Relaxed surfaces of Fr2SiO3 (C2/m)

Miller indices refer to the conventional cell with roughly a = 12.2 Å, b = 6.4 Å, c = 8.6 Å, beta = 127.3°. A slab's termination, or an adsorbate's site, needn't be the most stable one. Unless it was free, the lattice is the bulk crystal's, which may come from another functional.

A (11-1) slab (12 Fr, 18 O and 6 Si atoms), relaxed in PBEsol:
36
Lattice="6.8466 0 0 0.7807 7.5298 0 0 0 30.8687" pbc="T T F"
Fr 2.094 4.693 8.382
Fr 6.038 0.753 9.044
O 4.293 3.017 9.267
O 5.163 5.628 9.283
Si 5.296 4.057 9.965
O 6.808 3.551 10.177
O 2.862 6.612 10.448
Si 4.404 6.244 10.702
Fr 2.345 1.981 11.384
O 4.615 4.691 11.426
O 5.307 7.359 11.429
Fr 0.799 5.716 12.406
Fr 5.666 2.217 13.394
O 1.288 0.66 14.251
Fr 4.106 5.905 14.333
O 2.179 3.268 14.411
Si 2.185 1.686 15.101
O 6.695 4.407 15.362
O 3.659 1.189 15.507
Si 1.322 3.91 15.768
O 1.329 2.329 16.458
Fr 7.028 7.221 16.536
O 2.219 4.936 16.617
Fr 4.688 3.379 17.475
Fr 3.489 7.409 18.463
O 5.739 0.905 19.443
O 5.828 5.767 19.439
Fr 1.162 3.615 19.484
Si 6.73 6.882 20.167
O 1.426 6.514 20.421
O 3.546 2.045 20.692
Si 5.058 1.539 20.904
O 6.061 2.579 21.602
O 5.971 7.498 21.585
Fr 4.316 4.843 21.825
Fr 1.413 0.903 22.487

A (010) slab (16 Fr, 24 O and 8 Si atoms), relaxed in PBEsol:
48
Lattice="8.6406 0 0 1.2073 9.5935 0 0 0 28.6183" pbc="T T F"
O 0 0 8.549
Fr 5.653 1.63 9.468
Fr 2.404 4.075 9.544
Fr 7.444 5.519 9.544
Fr 4.195 7.964 9.468
Si 0.618 1.075 9.714
Si 9.23 8.518 9.714
O 2.227 1.131 9.751
O 8.519 2.508 9.778
O 1.328 7.086 9.778
O 7.621 8.463 9.751
O 0 0 10.94
O 4.924 4.797 11.36
O 5.057 2.304 12.566
O 2.699 3.7 12.568
Si 4.306 3.724 12.572
Si 5.542 5.869 12.572
O 7.149 5.893 12.568
O 4.791 7.289 12.566
Fr 2.487 0.652 12.801
Fr 8.046 2.98 12.763
Fr 1.801 6.614 12.763
Fr 7.361 8.942 12.801
O 4.924 4.797 13.769
O 0 0 14.849
Fr 2.437 4.145 15.817
Fr 7.411 5.448 15.817
Fr 5.518 1.817 15.855
Fr 4.33 7.776 15.855
Si 0.618 1.072 16.047
Si 9.23 8.521 16.047
O 2.225 1.096 16.05
O 8.508 2.493 16.053
O 1.34 7.101 16.053
O 7.623 8.497 16.05
O 0 0 17.258
O 4.924 4.797 17.678
O 5.045 2.289 18.84
O 4.803 7.304 18.84
O 2.697 3.666 18.867
Si 4.306 3.721 18.904
Si 5.542 5.872 18.904
O 7.151 5.928 18.867
Fr 2.52 0.722 19.074
Fr 7.328 8.872 19.074
Fr 7.912 3.167 19.151
Fr 1.936 6.426 19.151
O 4.924 4.797 20.069

A (31-2) slab (16 Fr, 24 O and 8 Si atoms), relaxed in PBEsol with the first 24 atoms held:
48
Lattice="7.5702 0 0 -3.3622 10.7704 0 0 0 32.6021" pbc="T T F"
O 7.117 0.392 13.526
O 0.112 9.155 13.496
O 2.762 8.638 14.078
Fr 5.817 3.17 14.581
Fr 2.273 1.099 14.725
Fr -1.965 7.217 14.653
Si 1.174 8.945 14.682
Si 3.342 10.141 14.697
Fr 2.061 5.146 14.797
O 1.754 10.448 15.301
O 0.761 7.924 15.853
O 4.404 9.932 15.883
O 0.818 3.156 16.719
O 4.461 5.164 16.749
O 3.468 2.639 17.301
Fr 3.161 7.941 17.805
Fr 6.311 1.218 17.877
Si 1.88 2.946 17.905
Si 4.048 4.143 17.921
Fr -0.383 5.871 17.949
Fr -0.595 9.918 18.021
O 2.46 4.45 18.524
O 1.467 1.925 19.076
O 5.11 3.933 19.106
Fr 4.651 5.264 8.394
O 2.844 4.34 10.358
O -1.263 6.195 10.377
O 5.452 3.651 10.853
Fr 0.729 2.39 11.25
Fr 1.427 6.957 11.361
Si 3.882 3.93 11.512
Si -1.531 5.139 11.546
Fr 4.833 0.252 11.752
O 4.516 5.296 12.332
O 3.417 2.774 12.521
O -0.338 4.895 12.595
O -2.011 8.193 20.008
O 1.805 10.314 20.081
O 0.705 7.791 20.27
Fr 3.751 2.065 20.85
Si -0.817 7.948 21.056
Si 1.34 9.157 21.09
Fr 3.795 6.131 21.241
Fr -3.077 10.698 21.352
O -0.23 9.436 21.749
O -1.085 6.893 22.225
O 2.378 8.748 22.245
Fr 0.571 7.823 24.208

A (11-2) slab (16 Fr, 24 O and 8 Si atoms), relaxed in PBEsol:
48
Lattice="6.8466 0 0 -3.129 11.1318 0 0 0 31.1763" pbc="T T F"
Fr 2.145 2.565 8.495
O 4.227 0.55 8.825
O 5.129 2.993 9.749
O -0.033 0.79 9.83
Si 5.28 1.269 9.784
Fr -1.022 10.005 9.768
Fr -0.068 5.546 10.656
O 2.848 3.471 11.209
Si 4.389 3.024 11.298
O 4.62 1.326 11.403
O -1.815 7.673 11.728
Fr 2.514 9.441 11.897
O 5.285 3.788 12.4
Fr 0.792 1.852 12.589
Si -0.921 8.097 12.991
O 0.525 7.4 13.091
O -0.872 9.812 13.165
Fr 3.066 5.655 13.291
Fr 4.076 1.08 14.39
O -1.782 8.016 14.485
O 3.616 10.378 14.502
Si -1.764 9.732 14.644
Fr -0.456 4.995 15.222
O 2.05 3.238 15.278
O -0.891 10.223 15.898
Fr 1.615 8.466 15.954
Si 2.923 3.728 16.532
O 4.39 3.082 16.675
O 2.941 5.444 16.692
Fr 0.212 1.248 16.786
Fr -1.907 7.806 17.885
O 2.031 3.648 18.011
O 0.634 6.061 18.085
Si 2.08 5.363 18.185
Fr 3.496 0.476 18.588
O 2.72 9.672 18.776
Fr 5.491 4.019 19.279
O 2.974 5.787 19.449
O 6.515 1.002 19.773
Si 3.617 10.436 19.879
O -1.689 9.989 19.967
Fr 1.227 7.914 20.521
O 4.321 1.539 21.347
Si 5.855 1.06 21.392
Fr 2.181 3.455 21.409
O 2.876 10.467 21.428
O 0.061 1.778 22.352
Fr -0.986 10.895 22.681
